Relaxed point defects in Li2ZnSi2Te2Se4 (P1)

Each is one defect in a periodic cell, named by the atoms that it adds and removes. Nearby atoms may have rearranged, and its site needn't be the most stable one. Unless it was free, the lattice is the bulk crystal's, which may come from another functional.

Li in place of one Te atom (Li11Se20Si10Te9Zn5, charge +1), loosely relaxed in r2SCAN:
55
Lattice="3.7414 -6.1121 6.7132 10.3527 6.0607 -0.0194 -0.2415 12.1483 6.6145" pbc="T T T"
Se 8.228 6.122 2.16
Te 4.443 4.02 2.259
Se 1.064 1.94 2.362
Se 7.864 2.217 2.688
Si 9.244 7.879 2.988
Li 5.996 6.088 3.22
Li 2.482 0.126 3.316
Li 1.945 4.054 3.321
Li 9.177 4.189 3.454
Si 5.78 2.388 3.689
Se 4.918 0.367 3.822
Te 2.097 7.782 5.518
Te 12.733 1.709 5.613
Te 9.172 7.962 5.598
Se 9.183 -0.359 5.704
Se 2.643 3.724 5.684
Se 5.869 5.814 5.67
Se 2.049 11.753 5.679
Se 6.04 -2.519 5.783
Si 4.924 3.76 5.803
Se 12.505 5.718 5.786
Se 9.091 15.971 5.768
Se 8.941 11.999 5.902
Se 9.362 3.719 5.977
Se 5.705 9.962 5.959
Li 4.747 -0.307 6.277
Si 0.912 9.923 6.34
Si 8.189 -2.248 6.438
Si 7.908 10.063 6.428
Si 11.537 3.827 6.514
Zn 4.643 7.791 6.546
Zn 4.88 -4.526 6.642
Zn 11.698 7.913 6.636
Zn 7.855 14.082 6.775
Zn 8.828 1.591 6.984
Te 4.998 3.743 8.543
Se 4.892 -0.024 8.876
Se 8.354 6.122 8.877
Te 1.12 9.95 8.912
Se 11.612 12.129 8.855
Se 4.52 7.968 9.03
Te 8.169 10.011 8.983
Te 11.776 3.901 9.067
Se 11.568 8.05 9.086
Se 8.278 1.887 9.284
Si 6.026 1.741 9.616
Si 2.331 7.827 9.617
Si 9.377 7.876 9.693
Li 6.02 6.055 9.84
Li 9.293 12.443 9.832
Li 5.573 10.15 9.869
Li 12.764 10.15 9.887
Li 13.026 6.221 10.085
Li 9.177 4.133 10.154
Te 9.186 7.803 12.334

Li in place of one Te atom (Li11Se20Si10Te9Zn5, charge +3), relaxed in r2SCAN:
55
Lattice="3.7414 -6.1121 6.7132 10.3527 6.0607 -0.0194 -0.2415 12.1483 6.6145" pbc="T T T"
Se 4.683 0.287 2.251
Se 0.999 1.913 2.445
Se 7.928 2.135 2.479
Se 8.131 5.999 2.479
Si 9.181 7.866 3.091
Si 6.055 1.45 3.419
Li 2.034 4.042 3.387
Li 2.406 0.094 3.458
Li 5.866 6.175 3.524
Li 9.197 4.064 3.582
Se 9.243 -0.321 5.736
Te 12.794 1.78 5.68
Te 2.045 7.742 5.691
Te 9.028 7.798 5.707
Se 2.042 11.765 5.833
Se 9.081 15.808 5.815
Se 2.288 -0.38 5.918
Te 5.687 1.586 5.905
Se 2.355 3.74 5.884
Se 5.692 5.634 5.936
Se 5.984 -2.25 6.049
Se 9.33 3.734 6.01
Se 5.585 9.868 6.006
Se 8.953 11.761 5.98
Si 4.486 3.84 6.549
Si 11.505 3.853 6.548
Si 0.921 9.913 6.47
Si 7.755 9.923 6.467
Zn 7.845 13.831 6.622
Zn 4.939 -4.452 6.697
Li 11.62 -0.544 6.725
Zn 4.58 7.706 6.715
Zn 11.596 7.758 6.69
Zn 8.205 1.723 6.826
Se 8.218 6.034 8.827
Se 11.687 12.096 8.87
Se 4.908 -0.057 8.956
Te 11.432 15.965 9.009
Te 4.709 3.805 9.107
Te 11.663 3.817 9.113
Se 11.562 7.841 9.146
Se 4.542 8.004 9.178
Te 8.27 9.931 9.164
Se 8.142 1.821 9.254
Si 9.39 7.652 9.698
Si 2.347 7.793 9.691
Si 5.939 1.69 9.805
Li 9.46 12.47 9.887
Li 6.001 6.082 10.019
Li 12.473 10.024 10.017
Li 9.053 4.027 10.143
Li 13.049 6.022 10.126
Li 5.033 10.264 10.192
Si 7.828 9.938 11.943
Te 9.089 7.748 12.271

Li in place of one Te atom (Li11Se20Si10Te9Zn5, charge -1), loosely relaxed in r2SCAN:
55
Lattice="3.7414 -6.1121 6.7132 10.3527 6.0607 -0.0194 -0.2415 12.1483 6.6145" pbc="T T T"
Te 4.673 3.861 2.233
Se 8.147 6.127 2.242
Se 8.041 1.975 2.413
Se 1.085 1.916 2.475
Si 9.247 7.863 3.023
Li 2.682 -0.002 3.205
Si 5.856 1.676 3.295
Li 9.047 4.045 3.37
Li 2.184 4.108 3.361
Li 5.884 6.049 3.397
Se 8.157 0.095 5.583
Te 2.139 7.77 5.633
Te 9.128 7.898 5.622
Te 12.705 1.702 5.65
Se 8.893 11.916 5.677
Se 5.812 -2.421 5.841
Se 2.414 -0.223 5.781
Se 5.841 5.559 5.843
Se 9.159 16.016 5.816
Se 2.6 3.806 5.859
Se 9.507 3.96 5.93
Se 5.708 9.807 5.901
Se 2.134 11.816 5.901
Li 5.489 0.748 6.065
Si 4.871 3.486 6.426
Si 11.714 3.956 6.428
Si 0.98 9.943 6.407
Si 7.885 10.029 6.382
Si 7.948 -2.035 6.488
Zn 4.762 7.593 6.581
Zn 11.684 7.97 6.56
Zn 7.971 14.008 6.645
Zn 4.863 -4.48 6.74
Zn 8.696 1.948 6.998
Se 5.07 0.085 8.796
Se 4.697 12.088 8.798
Te 8.132 10.028 8.942
Te 11.846 3.916 9
Se 8.264 6.137 8.967
Se 11.53 7.987 9.044
Se 11.598 12.045 8.955
Te 11.432 15.926 8.965
Te 4.819 3.937 9.094
Se 4.51 7.886 9.067
Se 8.279 1.996 9.341
Si 2.332 7.758 9.663
Si 9.343 7.913 9.67
Si 6.012 1.857 9.756
Li 13.14 6.194 9.903
Li 5.495 10.062 9.925
Li 9.326 12.377 9.948
Li 12.623 10.038 10.031
Li 9.269 4.188 10.149
Li 6.046 6.139 10.129
Te 9.206 8.163 12.248

Li in place of one Te atom (Li11Se20Si10Te9Zn5, charge -3), loosely relaxed in r2SCAN:
55
Lattice="3.7414 -6.1121 6.7132 10.3527 6.0607 -0.0194 -0.2415 12.1483 6.6145" pbc="T T T"
Se 8.152 6.066 2.298
Se 8.041 1.794 2.418
Se 1.03 1.974 2.438
Te 4.661 3.666 2.397
Te 11.634 3.878 2.42
Si 9.174 7.892 2.989
Li 2.735 0.168 3.259
Si 5.884 1.43 3.363
Li 8.947 3.898 3.392
Li 2.115 4.13 3.407
Li 5.882 5.969 3.437
Te 9.235 7.867 5.61
Se 2.804 0.203 5.74
Te 12.717 1.794 5.657
Te 2.091 7.89 5.687
Se 9.013 11.829 5.661
Se 5.773 9.841 5.815
Se 6.059 -2.279 5.894
Se 9.312 -0.416 5.909
Se 8.985 3.592 5.868
Se 2.462 4.239 5.936
Se 5.815 5.743 5.919
Se 2.002 11.903 5.883
Se 9.072 15.948 5.863
Li 5.148 1.063 6.067
Si 11.382 4.156 6.149
Si 7.95 9.959 6.348
Si 4.711 3.718 6.376
Zn 11.88 8.14 6.398
Si 0.888 10.028 6.471
Si 8.218 -2.27 6.591
Zn 4.684 7.737 6.615
Zn 7.985 13.852 6.643
Zn 4.829 -4.278 6.697
Zn 8.538 1.601 6.953
Se 4.671 11.994 8.684
Te 11.756 3.85 8.819
Se 4.992 0.089 8.859
Se 8.289 6.083 8.946
Te 8.096 9.95 8.937
Se 11.532 8.038 9.002
Se 11.581 12.119 8.958
Te 4.79 3.947 9.108
Se 4.475 7.936 9.097
Se 8.204 1.853 9.342
Si 9.374 7.861 9.655
Si 5.96 1.85 9.792
Li 12.975 6.089 9.804
Si 2.291 7.822 9.751
Li 9.303 4.05 10.015
Li 5.475 10.077 9.972
Li 9.317 12.241 10.002
Li 6.04 6.154 10.093
Li 12.582 10.096 10.063
Te 9.207 7.807 12.275

Li in place of one Te atom (Li11Se20Si10Te9Zn5, charge +2, atomic moments summing to 0.5 μB), loosely relaxed in r2SCAN:
55
Lattice="3.7414 -6.1121 6.7132 10.3527 6.0607 -0.0194 -0.2415 12.1483 6.6145" pbc="T T T"
Se 4.687 0.222 2.301
Se 1.016 1.858 2.42
Se 8.113 5.973 2.435
Se 7.978 2.018 2.48
Si 9.201 7.815 3.066
Si 6.08 1.408 3.413
Li 1.97 4.035 3.358
Li 2.431 0.07 3.502
Li 9.155 4.017 3.547
Li 5.846 6.201 3.471
Te 9.058 7.76 5.647
Te 12.848 1.822 5.664
Te 2.054 7.769 5.699
Se 2.369 3.739 5.848
Se 2.041 11.771 5.797
Se 9.087 15.781 5.8
Te 5.727 1.609 5.898
Se 5.686 5.656 5.895
Se 5.664 9.866 5.941
Se 9.025 11.735 5.913
Se 2.332 -0.346 5.96
Se 9.328 -0.295 5.968
Se 9.362 3.78 5.993
Se 6.032 -2.199 6.152
Si 4.497 3.855 6.514
Si 11.536 3.877 6.538
Si 0.918 9.93 6.461
Si 7.846 9.889 6.488
Zn 7.878 13.75 6.581
Zn 5.023 -4.397 6.666
Li 11.739 -0.511 6.69
Zn 4.61 7.768 6.674
Zn 11.561 7.777 6.676
Zn 8.252 1.773 6.843
Se 8.192 6.018 8.832
Se 11.572 12.098 8.906
Se 4.86 -0.024 8.986
Te 11.409 15.986 9.002
Te 4.668 3.823 9.083
Te 11.678 3.782 9.093
Se 11.436 7.92 9.122
Se 4.47 7.984 9.143
Te 7.995 9.913 9.222
Se 8.11 1.88 9.273
Si 9.26 7.707 9.72
Si 2.281 7.789 9.68
Si 5.907 1.72 9.813
Li 5.971 6.091 9.978
Li 12.437 10.039 10.013
Li 9.072 4.067 10.141
Li 12.941 6.085 10.088
Li 9.371 12.278 10.051
Li 5.236 10.152 10.208
Si 7.907 9.984 12.026
Te 9.111 7.741 12.312

Li in place of one Zn atom (Li11Se20Si10Te10Zn4, charge -1), loosely relaxed in r2SCAN:
55
Lattice="3.7414 -6.1121 6.7132 10.3527 6.0607 -0.0194 -0.2415 12.1483 6.6145" pbc="T T T"
Se 4.817 0.006 2.268
Te 4.68 3.891 2.338
Se 8.208 6.065 2.284
Se 8.076 1.894 2.46
Se 1.071 1.957 2.506
Si 5.88 1.761 3.039
Si 9.273 7.837 3.032
Li 2.531 0.087 3.346
Li 5.939 6.144 3.343
Li 9.107 4.028 3.392
Li 2.086 4.05 3.388
Te 12.782 1.782 5.645
Te 2.083 7.735 5.62
Te 5.77 1.742 5.654
Te 9.083 7.836 5.658
Se 2.084 11.713 5.732
Se 9.016 11.813 5.798
Se 9.106 15.919 5.809
Se 6.136 -2.121 5.912
Se 2.325 -0.318 5.865
Se 9.519 -0.272 5.92
Se 2.41 3.807 5.895
Se 9.355 3.865 5.915
Se 5.712 5.745 5.86
Se 5.706 9.883 5.888
Si 8.266 -2.079 6.449
Si 11.553 3.869 6.424
Si 0.949 9.934 6.36
Si 7.89 9.965 6.428
Si 4.587 3.879 6.453
Zn 8.324 1.751 6.643
Zn 11.617 7.81 6.638
Zn 7.973 13.893 6.602
Li 5.098 -4.341 6.703
Zn 4.598 7.806 6.66
Se 4.901 -0.042 8.94
Se 8.273 6.06 8.946
Se 11.605 12.127 8.874
Te 11.423 15.997 8.925
Te 4.753 3.834 9.025
Te 11.717 3.809 9.011
Te 8.066 9.936 9
Se 8.156 1.877 9.133
Se 4.472 7.985 9.122
Se 11.497 7.985 9.11
Si 5.969 1.702 9.733
Si 2.269 7.841 9.71
Si 9.313 7.829 9.715
Li 5.988 6.11 9.997
Li 12.974 6.082 9.985
Li 12.522 10.115 10.036
Li 9.364 12.204 10.003
Li 9.154 4.014 10.091
Li 5.492 10.137 10.056
Te 9.187 7.873 12.317

Li in place of one Si atom (Li11Se20Si9Te10Zn5, charge -3), relaxed in r2SCAN:
55
Lattice="3.7414 -6.1121 6.7132 10.3527 6.0607 -0.0194 -0.2415 12.1483 6.6145" pbc="T T T"
Se 8.196 6.046 2.228
Se 8.105 1.835 2.434
Te 4.695 3.811 2.397
Se 1.057 1.923 2.477
Si 9.217 7.809 3.041
Si 5.93 1.658 3.136
Li 2.593 0.073 3.376
Li 9.056 3.994 3.391
Li 5.917 6.197 3.384
Li 2.037 4.068 3.461
Te 5.789 1.694 5.606
Te 8.974 7.791 5.627
Te 12.799 1.769 5.673
Te 2.214 7.856 5.675
Se 2.117 3.888 5.838
Se 5.766 5.962 5.768
Se 2.028 11.854 5.839
Se 9.146 11.852 5.812
Se 9.085 15.96 5.843
Se 6.101 -2.319 5.946
Se 9.427 -0.381 5.921
Se 2.273 -0.281 5.876
Se 9.391 3.741 5.891
Se 5.766 10.119 5.896
Li 4.465 4.006 6.328
Si 11.562 3.897 6.437
Si 0.933 9.943 6.38
Si 7.95 10.026 6.386
Zn 11.546 7.972 6.519
Si 8.277 -2.212 6.557
Zn 8.187 1.668 6.635
Zn 4.831 7.904 6.557
Zn 8.001 13.873 6.591
Zn 4.956 -4.349 6.74
Se 4.581 12.119 8.842
Se 4.958 -0.011 8.981
Te 4.796 3.835 9.044
Te 11.75 3.826 9.024
Se 8.238 6.035 8.982
Te 8.093 9.914 8.983
Se 11.648 12.096 8.984
Te 11.42 15.984 8.962
Se 8.157 1.866 9.106
Se 11.488 7.937 9.08
Se 4.522 8.019 9.111
Si 2.345 7.83 9.688
Si 9.333 7.789 9.711
Si 5.951 1.806 9.758
Li 5.925 6.052 10.02
Li 13.051 6.116 9.989
Li 12.663 10.019 10.016
Li 9.363 12.164 10.023
Li 9.157 3.969 10.074
Li 5.502 10.149 10.062
Te 9.207 7.803 12.328

Li in place of one Si atom (Li11Se20Si9Te10Zn5, charge -2, atomic moments summing to 0.6 μB), loosely relaxed in r2SCAN:
55
Lattice="3.7414 -6.1121 6.7132 10.3527 6.0607 -0.0194 -0.2415 12.1483 6.6145" pbc="T T T"
Se 8.206 5.997 2.209
Se 8.102 1.808 2.424
Te 4.683 3.794 2.4
Se 1.038 1.912 2.505
Si 9.192 7.776 3.019
Si 5.93 1.647 3.128
Li 5.916 6.2 3.255
Li 2.595 0.07 3.384
Li 9.064 3.946 3.379
Li 2.031 4.058 3.448
Te 5.781 1.741 5.6
Te 2.202 7.85 5.641
Te 8.932 7.752 5.64
Te 12.805 1.741 5.662
Se 5.966 6.204 5.724
Se 9.165 11.819 5.821
Se 9.112 15.928 5.841
Se 9.424 -0.379 5.924
Se 2.311 -0.331 5.89
Se 9.394 3.734 5.882
Se 2.081 3.834 5.851
Se 5.757 10.192 5.889
Se 2.035 11.847 5.858
Se 6.081 -2.315 5.97
Li 4.583 4.086 6.325
Si 11.563 3.858 6.442
Si 0.944 9.944 6.412
Si 7.926 10.033 6.414
Si 8.262 -2.202 6.554
Zn 8.184 1.662 6.618
Zn 11.641 7.869 6.595
Zn 4.756 8.042 6.565
Zn 8.008 13.846 6.585
Zn 4.955 -4.357 6.764
Se 4.575 12.109 8.851
Se 4.943 -0.004 8.991
Te 11.729 3.799 9.03
Te 4.766 3.866 9.029
Se 8.211 6.041 8.975
Te 8.08 9.916 9
Se 11.656 12.094 8.953
Te 11.422 15.986 8.983
Se 8.139 1.893 9.088
Se 11.476 7.912 9.115
Se 4.527 8.025 9.097
Si 5.935 1.829 9.716
Si 2.346 7.823 9.68
Si 9.309 7.787 9.724
Li 5.915 6.066 10.047
Li 13.033 6.083 10
Li 12.641 10.024 10.023
Li 9.384 12.159 10.023
Li 9.141 3.987 10.064
Li 5.49 10.152 10.09
Te 9.199 7.811 12.339

Zn in place of one Se atom (Li10Se19Si10Te10Zn6, charge +2), relaxed in r2SCAN:
55
Lattice="3.7414 -6.1121 6.7132 10.3527 6.0607 -0.0194 -0.2415 12.1483 6.6145" pbc="T T T"
Te 4.546 3.675 2.298
Se 8.175 6.037 2.269
Se 8.05 1.796 2.386
Te 1.386 -2.234 2.467
Se 0.98 2.013 2.528
Si 5.796 1.475 2.673
Si 9.127 7.836 3.062
Li 5.839 6.035 3.227
Li 9.03 3.969 3.359
Li 2.01 4.107 3.486
Li 2.201 0.119 3.572
Te 5.644 1.607 5.431
Te 2.173 7.85 5.624
Te 12.759 1.695 5.742
Te 8.98 7.848 5.689
Se 5.7 5.688 5.772
Se 9.156 11.864 5.752
Se 6.022 -2.259 5.852
Se 2.331 3.827 5.948
Se 9.349 3.796 5.865
Se 9.329 16.127 5.877
Se 2.33 -0.352 5.984
Se 9.36 -0.303 5.958
Se 5.701 10.041 6.12
Se 2.318 11.966 6.085
Si 4.544 3.818 6.345
Si 8.168 -2.122 6.491
Si 11.502 3.85 6.503
Si 1.137 9.997 6.53
Si 8.003 10.086 6.493
Zn 8.179 1.746 6.611
Zn 8.331 13.995 6.618
Zn 4.618 7.68 6.717
Zn 11.578 7.804 6.663
Zn 4.898 -4.222 6.802
Zn 4.701 12.141 7.256
Se 4.967 -0.055 8.911
Se 11.641 12.113 8.93
Te 4.764 3.8 8.952
Se 8.196 6.051 8.974
Te 8.197 10.008 9.048
Se 8.169 1.894 9.102
Te 11.621 3.815 9.075
Se 11.486 7.943 9.136
Se 4.541 7.899 9.167
Si 5.994 1.716 9.681
Si 9.304 7.781 9.683
Si 2.348 7.775 9.776
Li 13.023 6.048 9.898
Li 5.617 9.97 9.982
Li 12.571 10.073 10.05
Li 9.436 12.272 10.086
Li 9.059 4.028 10.186
Li 6.01 6.063 10.151
Te 9.415 8.031 12.317

Zn in place of one Se atom (Li10Se19Si10Te10Zn6, charge +4), loosely relaxed in r2SCAN:
55
Lattice="3.7414 -6.1121 6.7132 10.3527 6.0607 -0.0194 -0.2415 12.1483 6.6145" pbc="T T T"
Se 9.142 6.668 1.972
Zn 1.564 3.673 2.146
Te 4.313 3.671 2.336
Se 7.842 2.042 2.395
Li 6.002 5.967 3.038
Si 9.849 8.667 2.981
Si 5.732 1.621 3.091
Li 2.663 -0.121 3.486
Li 9.231 3.719 3.543
Li 2.906 5.442 4.327
Te 9.213 7.887 5.412
Se 5.383 5.707 5.561
Te 2.141 8.005 5.583
Te 5.745 1.629 5.681
Se 2.074 11.78 5.728
Se 2.384 3.505 5.756
Se 8.912 16.007 5.812
Se 9.321 -0.479 5.915
Se 5.769 9.944 5.888
Se 2.39 -0.516 5.958
Se 9.405 3.691 5.981
Se 9.106 11.866 5.967
Zn 4.893 -4.462 6.099
Se 5.853 -2.262 6.134
Te 12.624 1.447 6.322
Si 0.738 10.029 6.291
Si 4.517 3.76 6.375
Si 7.957 9.977 6.437
Si 8.162 -2.327 6.467
Zn 8.264 1.634 6.645
Zn 4.756 7.88 6.575
Zn 7.821 13.854 6.564
Si 11.522 3.834 6.738
Zn 11.591 7.585 6.709
Se 8.355 5.992 8.709
Se 4.533 12.012 8.837
Te 11.391 15.953 8.848
Te 4.756 3.852 8.931
Si 2.203 7.688 8.989
Te 7.943 9.818 9.005
Se 11.35 12.007 9.039
Se 8.145 1.767 9.119
Se 4.414 7.823 9.066
Se 11.465 8.038 9.096
Se 4.747 -0.026 9.15
Te 11.556 4.017 9.253
Si 9.281 7.764 9.629
Si 5.967 1.769 9.676
Li 6.153 6.034 9.874
Li 12.576 10.066 10.015
Li 8.967 12.228 9.986
Li 8.915 3.987 10.143
Li 5.33 10.039 10.092
Li 12.821 6.265 10.218
Te 9.03 7.673 12.247

Zn in place of one Se atom (Li10Se19Si10Te10Zn6, charge -2), loosely relaxed in r2SCAN:
55
Lattice="3.7414 -6.1121 6.7132 10.3527 6.0607 -0.0194 -0.2415 12.1483 6.6145" pbc="T T T"
Se 8.147 6.044 2.194
Te 1.358 -2.12 2.361
Te 4.708 3.745 2.396
Se 1.071 1.877 2.529
Si 6.06 1.642 3.083
Si 9.212 7.739 3.101
Li 9.084 3.98 3.346
Li 5.862 6.114 3.323
Li 2.687 0.093 3.445
Li 1.971 4.067 3.492
Te 6.034 1.723 5.592
Te 2.093 7.952 5.575
Te 12.896 1.897 5.708
Te 8.841 7.379 5.661
Se 5.347 5.726 5.757
Se 5.72 9.844 5.848
Se 2.129 11.93 5.789
Se 9.585 -0.457 5.937
Se 9.525 3.727 5.903
Se 1.352 4.212 5.924
Se 9.114 16.129 5.881
Se 6.203 -2.29 5.957
Se 2.34 -0.118 5.979
Zn 9.558 11.551 6.061
Si 4.084 3.797 6.206
Si 7.948 9.741 6.285
Zn 8.51 13.733 6.35
Si 0.949 10.099 6.363
Si 8.384 -2.276 6.545
Si 11.669 4.01 6.519
Zn 8.43 1.607 6.629
Zn 4.582 7.84 6.615
Zn 11.289 7.962 6.591
Zn 5.057 -4.3 6.771
Se 4.947 -0.026 8.948
Te 4.7 3.842 8.909
Te 8.13 9.885 8.935
Se 4.656 12.087 8.895
Se 7.949 13.975 8.936
Se 8.258 6.05 8.962
Se 11.614 12.199 9.009
Se 8.157 1.89 9.094
Te 11.836 3.869 9.138
Se 4.509 8.018 9.103
Se 11.478 7.983 9.097
Si 5.947 1.799 9.657
Si 2.333 7.925 9.719
Si 9.313 7.815 9.776
Li 5.941 6.074 9.955
Li 13.091 6.298 10.02
Li 9.186 3.987 10.057
Li 5.604 10.114 10.062
Li 12.569 10.107 10.071
Li 9.317 12.169 10.05
Te 9.403 7.778 12.359

Zn in place of one Se atom (Li10Se19Si10Te10Zn6, charge -4), loosely relaxed in r2SCAN:
55
Lattice="3.7414 -6.1121 6.7132 10.3527 6.0607 -0.0194 -0.2415 12.1483 6.6145" pbc="T T T"
Te 4.735 4.027 2.135
Zn 10.3 8.254 2.203
Se 7.977 1.775 2.341
Se 8.362 6.03 2.332
Se 4.545 0.194 2.361
Te 11.657 3.96 2.4
Li 2.176 3.684 2.964
Si 5.78 1.903 3.134
Li 9.042 3.851 3.283
Li 6.058 6.162 3.299
Li 2.295 0.31 3.542
Si 9.973 6.635 3.876
Te 2.126 8.16 5.523
Te 12.884 1.908 5.587
Se 2.406 3.638 5.629
Se 6.176 -2.067 5.741
Se 9.609 -0.204 5.734
Se 9.06 11.894 5.729
Se 9.412 3.889 5.818
Se 5.574 5.79 5.799
Se 5.733 9.963 5.897
Se 9.133 16.093 5.87
Se 2.471 -0.224 6.027
Te 5.903 1.708 5.951
Te 8.998 7.723 5.954
Si 8.336 -1.976 6.325
Si 4.518 3.884 6.426
Si 7.941 10.037 6.397
Si 11.596 3.984 6.461
Si 0.999 10.145 6.457
Zn 8.066 13.99 6.529
Zn 4.479 7.917 6.621
Zn 8.596 1.808 6.708
Zn 11.552 7.828 6.705
Zn 5.051 -3.936 6.991
Si 5.903 1.494 8.587
Te 11.773 3.633 8.93
Se 11.664 12.152 8.851
Te 4.653 3.728 8.98
Te 8.042 9.996 9.009
Se 8.145 1.806 9.106
Se 8.206 6 9.137
Se 4.518 7.998 9.095
Se 11.446 8.042 9.179
Se 4.861 -0.212 9.481
Si 9.239 7.847 9.74
Si 2.299 7.908 9.655
Li 12.761 5.991 9.871
Li 5.374 10.274 9.874
Li 9.383 12.252 9.857
Li 9.23 3.925 10.093
Li 5.882 6.055 10.083
Li 12.495 10.17 10.12
Te 9.209 7.933 12.318
Se 5.656 6.013 12.581

Zn in place of one Se atom (Li10Se19Si10Te10Zn6, charge +1, atomic moments summing to 0.5 μB), relaxed in r2SCAN:
55
Lattice="3.7414 -6.1121 6.7132 10.3527 6.0607 -0.0194 -0.2415 12.1483 6.6145" pbc="T T T"
Te 4.587 3.421 2.28
Se 8.143 6.018 2.298
Si 5.735 1.113 2.483
Se 0.978 2.003 2.526
Te 11.644 3.832 2.468
Si 9.123 7.82 3.055
Li 5.791 5.914 3.29
Li 8.889 3.86 3.368
Li 2.269 0.117 3.528
Li 2.114 4.08 3.504
Te 5.714 1.77 5.632
Te 12.774 1.71 5.749
Te 2.166 7.855 5.692
Te 9.032 7.855 5.667
Se 9.15 11.864 5.685
Se 6.016 -2.249 5.859
Se 9.371 3.763 5.873
Se 5.708 5.745 5.86
Se 9.276 16.124 5.895
Se 2.37 -0.338 5.958
Se 9.322 -0.306 6.019
Se 2.4 3.879 5.985
Se 5.73 9.987 5.97
Se 2.269 11.945 6.05
Si 8.015 10.083 6.432
Si 8.163 -2.162 6.507
Si 4.613 3.849 6.49
Si 11.524 3.87 6.483
Si 1.085 9.994 6.545
Zn 11.653 7.853 6.614
Zn 8.29 13.968 6.589
Zn 8.131 1.756 6.725
Zn 4.64 7.742 6.738
Zn 4.922 -4.221 6.795
Zn 4.727 12.07 7.043
Se 8.179 6.08 8.923
Se 7.746 13.798 8.937
Se 4.987 -0.052 9.013
Te 8.176 10.033 8.99
Se 11.669 12.132 8.97
Te 11.642 3.82 9.053
Te 4.777 3.869 9.098
Se 11.493 7.963 9.08
Se 8.187 1.864 9.209
Se 4.537 8.063 9.183
Si 9.302 7.818 9.61
Si 5.994 1.741 9.756
Si 2.349 7.827 9.789
Li 13.009 6.064 9.864
Li 5.561 10.227 9.99
Li 9.073 4.056 10.092
Li 6.007 6.17 10.143
Li 12.561 10.068 10.077
Li 9.433 12.267 10.123
Te 9.411 8.04 12.2

Zn in place of one Se atom (Li10Se19Si10Te10Zn6, charge +3, atomic moments summing to 0.5 μB), relaxed in r2SCAN:
55
Lattice="3.7414 -6.1121 6.7132 10.3527 6.0607 -0.0194 -0.2415 12.1483 6.6145" pbc="T T T"
Zn 2.193 4.021 1.78
Se 4.571 0.014 2.221
Te 4.841 3.94 2.243
Se 1.085 1.87 2.291
Se 7.935 1.73 2.388
Si 5.772 1.636 3.038
Li 5.915 6.353 3.329
Li 9.164 3.611 3.388
Si 9.779 9 3.438
Li 2.529 0.136 3.662
Li 2.72 5.386 4.543
Te 5.736 1.617 5.645
Te 12.673 1.588 5.571
Te 9.032 7.722 5.552
Te 1.995 7.949 5.618
Se 2.313 3.29 5.679
Se 5.193 5.666 5.67
Se 1.974 11.775 5.742
Se 9.448 -0.367 5.802
Se 5.666 9.792 5.812
Se 8.982 11.689 5.753
Se 9.304 3.75 5.876
Se 8.872 15.976 5.938
Se 6.078 -2.26 5.989
Se 2.362 -0.535 6.142
Zn 4.84 -4.442 6.438
Si 8.367 -2.254 6.366
Si 4.393 3.666 6.406
Si 11.484 3.686 6.429
Si 7.821 9.883 6.447
Si 0.715 10.025 6.423
Zn 7.897 13.761 6.517
Zn 8.239 1.653 6.553
Zn 4.509 7.855 6.716
Zn 11.447 7.524 6.788
Se 8.118 6.002 8.74
Se 11.563 12.075 8.703
Te 11.314 2.99 8.905
Se 7.963 1.827 9.047
Te 4.474 3.756 8.96
Te 7.95 9.873 9.007
Te 11.415 16.029 8.961
Se 4.428 7.939 9.139
Se 11.364 7.864 9.182
Se 4.723 -0.185 9.324
Si 9.146 7.721 9.644
Si 2.21 7.753 9.604
Si 5.815 1.772 9.721
Li 12.475 5.709 9.935
Li 5.883 6 9.906
Li 9.332 12.1 9.86
Li 5.307 10.167 9.981
Li 8.924 4.047 10.06
Li 12.255 10.084 10.109
Te 9.068 7.651 12.257

Zn in place of one Se atom (Li10Se19Si10Te10Zn6, charge -3, atomic moments summing to 0.5 μB), loosely relaxed in r2SCAN:
55
Lattice="3.7414 -6.1121 6.7132 10.3527 6.0607 -0.0194 -0.2415 12.1483 6.6145" pbc="T T T"
Zn 10.244 8.312 2.059
Te 4.756 4.026 2.153
Se 4.57 0.185 2.345
Se 7.988 1.768 2.346
Te 11.679 3.946 2.414
Se 8.34 6.028 2.374
Li 2.206 3.71 2.983
Si 5.793 1.894 3.129
Li 9.061 3.815 3.278
Li 6.006 6.186 3.332
Li 2.345 0.276 3.535
Si 9.978 6.663 3.805
Te 2.127 8.136 5.531
Te 12.858 1.92 5.608
Se 2.398 3.679 5.645
Se 9.589 -0.203 5.731
Se 9.064 11.864 5.742
Se 6.149 -2.072 5.791
Se 9.419 3.934 5.816
Se 5.592 5.793 5.821
Te 5.884 1.708 5.935
Te 9.036 7.786 5.942
Se 5.735 9.939 5.884
Se 9.129 16.089 5.902
Se 2.454 -0.201 6.028
Si 8.328 -1.976 6.346
Si 4.518 3.894 6.431
Si 7.918 10.038 6.408
Si 11.593 4.01 6.468
Si 0.995 10.108 6.47
Zn 8.056 13.972 6.535
Zn 4.47 7.895 6.637
Zn 8.545 1.826 6.663
Zn 11.58 7.88 6.737
Zn 5.093 -4.04 6.908
Si 5.892 1.485 8.576
Te 11.732 3.659 8.94
Se 11.681 12.15 8.868
Te 4.652 3.722 8.98
Te 8.039 9.986 9.003
Se 8.14 1.809 9.071
Se 8.21 6.015 9.103
Se 4.535 8.002 9.112
Se 11.454 8.053 9.2
Se 4.85 -0.224 9.464
Si 9.245 7.844 9.743
Si 2.326 7.895 9.662
Li 12.766 6.005 9.885
Li 5.377 10.277 9.906
Li 9.39 12.24 9.851
Li 9.167 3.927 10.089
Li 5.892 6.039 10.068
Li 12.511 10.17 10.145
Te 9.203 7.937 12.32
Se 5.7 5.963 12.585
